Relaxed crystal structures

NaOs2O2Br6 (Immm), relaxed in optB86b-vdW:
{"group": "Immm", "cell": {"a": 3.691, "b": 11.071, "c": 12.433}, "sites": [["Na", "2a", 0, 0, 0], ["Os", "4h", 0, 0.1711, 0.5], ["O", "4g", 0, 0.3313, 0], ["Br", "4i", 0, 0, 0.3604], ["Br", "8l", 0, 0.335, 0.3608]]}

WOBr2 (C2/m), relaxed in optB86b-vdW:
{"group": "C2/m", "cell": {"a": 13.955, "b": 3.801, "c": 6.768, "beta": 105.22}, "sites": [["W", "4i", -0.0004, 0, 0.2052], ["O", "4i", -0.0005, 0.5, 0.2133], ["Br", "4i", 0.1581, 0, 0.0874], ["Br", "4i", 0.1293, 0, 0.5691]]}

OsOBr2 (Immm), relaxed in optB86b-vdW:
{"group": "Immm", "cell": {"a": 3.718, "b": 3.8, "c": 11.835}, "sites": [["Os", "2a", 0, 0, 0], ["O", "2b", 0.5, 0, 0], ["Br", "4j", 0, 0.5, 0.1433]]}

MoOBr2 (C2/m), relaxed in optB86b-vdW:
{"group": "C2/m", "cell": {"a": 13.802, "b": 3.778, "c": 6.842, "beta": 105.39}, "sites": [["Mo", "4i", -0.0005, 0, 0.2081], ["O", "4i", -0.0007, 0.5, 0.2119], ["Br", "4i", 0.1576, 0, 0.0866], ["Br", "4i", 0.13, 0, 0.5687]]}

ReOBr2 (C2/m), relaxed in optB86b-vdW:
{"group": "C2/m", "cell": {"a": 13.873, "b": 3.758, "c": 6.69, "beta": 104.92}, "sites": [["Re", "4i", -0.0002, 0, 0.2128], ["O", "4i", -0.0003, 0.5, 0.2164], ["Br", "4i", 0.1578, 0, 0.0859], ["Br", "4i", 0.1299, 0, 0.5687]]}

MoReO2Br4 (Cm), relaxed in optB86b-vdW:
{"group": "Cm", "cell": {"a": 13.753, "b": 3.771, "c": 6.8, "beta": 105.34}, "sites": [["Mo", "2a", 0, 0, 0.208], ["Re", "2a", 0.0011, 0, 0.791], ["O", "2a", -0.0001, 0.5, 0.2116], ["O", "2a", 0.0012, 0.5, 0.7872], ["Br", "2a", 0.1583, 0, 0.0841], ["Br", "2a", 0.8432, 0, 0.9112], ["Br", "2a", 0.1307, 0, 0.573], ["Br", "2a", 0.8699, 0, 0.4356]]}

RuOsO2Br4 (C2/m), relaxed in optB86b-vdW:
{"group": "C2/m", "cell": {"a": 12.488, "b": 3.702, "c": 7.542, "beta": 107.57}, "sites": [["Os", "2a", 0, 0, 0], ["Ru", "2c", 0, 0, 0.5], ["O", "2b", 0, 0.5, 0], ["O", "2d", 0, 0.5, 0.5], ["Br", "4i", 0.1436, 0, 0.3216], ["Br", "4i", 0.1435, 0, 0.8219]]}

IrOsO2Br4 (C2/m), relaxed in optB86b-vdW:
{"group": "C2/m", "cell": {"a": 12.391, "b": 3.734, "c": 7.584, "beta": 107.66}, "sites": [["Os", "2a", 0, 0, 0], ["Ir", "2c", 0, 0, 0.5], ["O", "2b", 0, 0.5, 0], ["O", "2d", 0, 0.5, 0.5], ["Br", "4i", 0.1438, 0, 0.3197], ["Br", "4i", 0.1446, 0, 0.8243]]}

Os3O3Br4Cl2 (Immm), relaxed in optB86b-vdW:
{"group": "Immm", "cell": {"a": 3.717, "b": 11.208, "c": 11.634}, "sites": [["Os", "2a", 0, 0, 0], ["Os", "4g", 0, 0.338, 0], ["O", "2b", 0.5, 0, 0], ["O", "4h", 0.5, 0.3384, 0], ["Br", "8l", 0, 0.1691, 0.1452], ["Cl", "4j", 0, 0.5, 0.1367]]}

LiOs2O2Br4 (Cm), relaxed in optB86b-vdW:
{"group": "Cm", "cell": {"a": 12.947, "b": 3.78, "c": 7.655, "beta": 107.19}, "sites": [["Os", "2a", 0, 0, 0], ["Os", "2a", 0.0013, 0, 0.5103], ["O", "2a", 0.0031, 0.5, 0.0033], ["O", "2a", 0.0034, 0.5, 0.5099], ["Br", "2a", 0.1438, 0, 0.3293], ["Br", "2a", 0.1441, 0, 0.8257], ["Br", "2a", 0.8649, 0, 0.6867], ["Br", "2a", 0.8689, 0, 0.1899], ["Li", "2a", 0.1619, 0.5, 0.0948]]}

NaW2O2Br6 (Immm), relaxed in optB86b-vdW:
{"group": "Immm", "cell": {"a": 3.787, "b": 10.389, "c": 13.064}, "sites": [["Na", "2a", 0, 0, 0], ["W", "4h", 0, 0.1396, 0.5], ["O", "4g", 0, 0.3612, 0], ["Br", "4i", 0, 0, 0.34], ["Br", "8l", 0, 0.3246, 0.369]]}
